Relaxed structures from a DFT study of gaseous IrCp(thf); name: (cyclopentadienyl)(tetrahydrofuran)iridium

They can include metastable forms and fragments. An ion may have rearranged or come apart. Learned potentials proposed many of the starting structures.

The neutral form of IrCp(thf) (9 C, 13 H, 1 Ir and 1 O atoms, triplet), relaxed in ωB97X-D3(BJ):
24
pbc="F F F"
Ir 0.806 -0.564 0.96
C 2.603 -0.694 2.129
C 2.692 0.584 1.476
C 2.747 0.353 0.069
C 2.718 -1.055 -0.168
C 2.619 -1.712 1.107
H 2.614 -0.867 3.205
H 2.728 1.555 1.969
H 2.803 1.125 -0.699
H 2.781 -1.545 -1.139
H 2.64 -2.788 1.276
C -2.413 1.268 -1.408
C -3.051 -0.069 -1.017
C -2.284 -0.45 0.246
O -0.989 0.181 0.099
C -0.95 1.031 -1.066
H -2.559 1.524 -2.467
H -2.823 2.088 -0.796
H -2.882 -0.817 -1.807
H -4.134 0 -0.839
H -2.746 -0.047 1.162
H -2.126 -1.53 0.368
H -0.41 0.497 -1.866
H -0.385 1.933 -0.793

The cation of IrCp(thf) (9 C, 13 H, 1 Ir and 1 O atoms, charge +1, doublet), relaxed in ωB97X-D3(BJ):
24
pbc="F F F"
Ir 0.998 -0.756 0.34
C 3.084 -0.481 0.288
C 2.816 -1.713 0.963
C 2.002 -1.38 2.088
C 1.941 0.072 2.214
C 2.605 0.624 1.112
H 3.638 -0.374 -0.645
H 3.105 -2.712 0.638
H 1.568 -2.09 2.792
H 1.413 0.618 2.996
H 2.697 1.683 0.869
C -2.677 1.279 -0.792
C -2.541 0.275 -1.942
C -1.639 -0.792 -1.348
O -0.747 -0.038 -0.442
C -1.275 1.318 -0.21
H -3.004 2.273 -1.129
H -3.398 0.918 -0.043
H -2.062 0.742 -2.816
H -3.505 -0.144 -2.262
H -2.186 -1.518 -0.73
H -1.001 -1.317 -2.071
H -0.608 2.013 -0.741
H -1.226 1.501 0.871

The anion of IrCp(thf) (9 C, 13 H, 1 Ir and 1 O atoms, charge -1, quartet), relaxed in ωB97X-D3(BJ):
24
pbc="F F F"
Ir 0.499 -1.748 0.736
C 2.524 -1.767 1.753
C 2.039 -0.417 1.724
C 1.912 -0.021 0.352
C 2.311 -1.128 -0.468
C 2.692 -2.207 0.398
H 2.748 -2.349 2.647
H 1.843 0.212 2.593
H 1.609 0.965 -0.005
H 2.36 -1.134 -1.557
H 3.067 -3.18 0.082
C -2.351 0.311 -1.332
C -2.627 0.817 0.102
C -1.434 1.739 0.391
O -0.974 2.184 -0.886
C -1.051 1.03 -1.725
H -2.207 -0.78 -1.351
H -3.177 0.574 -2.014
H -2.66 -0.012 0.824
H -3.579 1.372 0.152
H -1.688 2.632 0.985
H -0.64 1.165 0.9
H -0.191 0.366 -1.53
H -1.026 1.375 -2.771

The neutral form of Ir(thf) (4 C, 8 H, 1 Ir and 1 O atoms, quartet), relaxed in ωB97X-D3(BJ):
14
pbc="F F F"
Ir 2.723 0.995 -0.564
C -0.226 -1.131 -0.308
C -0.185 -0.459 1.086
C -0.155 1.041 0.772
O 0.386 1.133 -0.559
C -0.221 0.05 -1.286
H 0.666 -1.755 -0.461
H -1.113 -1.765 -0.45
H -1.053 -0.719 1.71
H 0.724 -0.753 1.63
H 0.491 1.635 1.432
H -1.167 1.482 0.762
H 0.374 -0.111 -2.195
H -1.243 0.356 -1.569

The cation of Ir(thf) (4 C, 8 H, 1 Ir and 1 O atoms, charge +1, singlet), relaxed in ωB97X-D3(BJ):
14
pbc="F F F"
Ir -1.918 0.789 -0.086
C 0.882 0.252 -0.988
C -0.463 -0.446 -0.791
C -0.407 -0.976 0.532
O 0.615 -0.587 1.229
C 1.4 0.383 0.452
H 1.534 -0.387 -1.605
H 0.811 1.227 -1.494
H -1.35 1.273 1.251
H -0.898 -1.05 -1.602
H -1.029 -1.754 0.983
H -2.834 -0.215 0.621
H 1.201 1.368 0.902
H 2.455 0.122 0.595

The anion of Ir(thf) (4 C, 8 H, 1 Ir and 1 O atoms, charge -1, triplet), relaxed in ωB97X-D3(BJ):
14
pbc="F F F"
Ir 3.422 -0.019 0.134
C -0.182 -1.103 -0.089
C -0.151 -0.098 1.085
C -0.396 1.257 0.405
O -1.054 0.963 -0.829
C -0.392 -0.205 -1.315
H 0.771 -1.652 -0.164
H -1.009 -1.824 0.021
H -0.935 -0.322 1.827
H 0.832 -0.108 1.585
H 0.574 1.75 0.205
H -1.044 1.94 0.977
H 0.589 0.071 -1.745
H -1.025 -0.65 -2.099
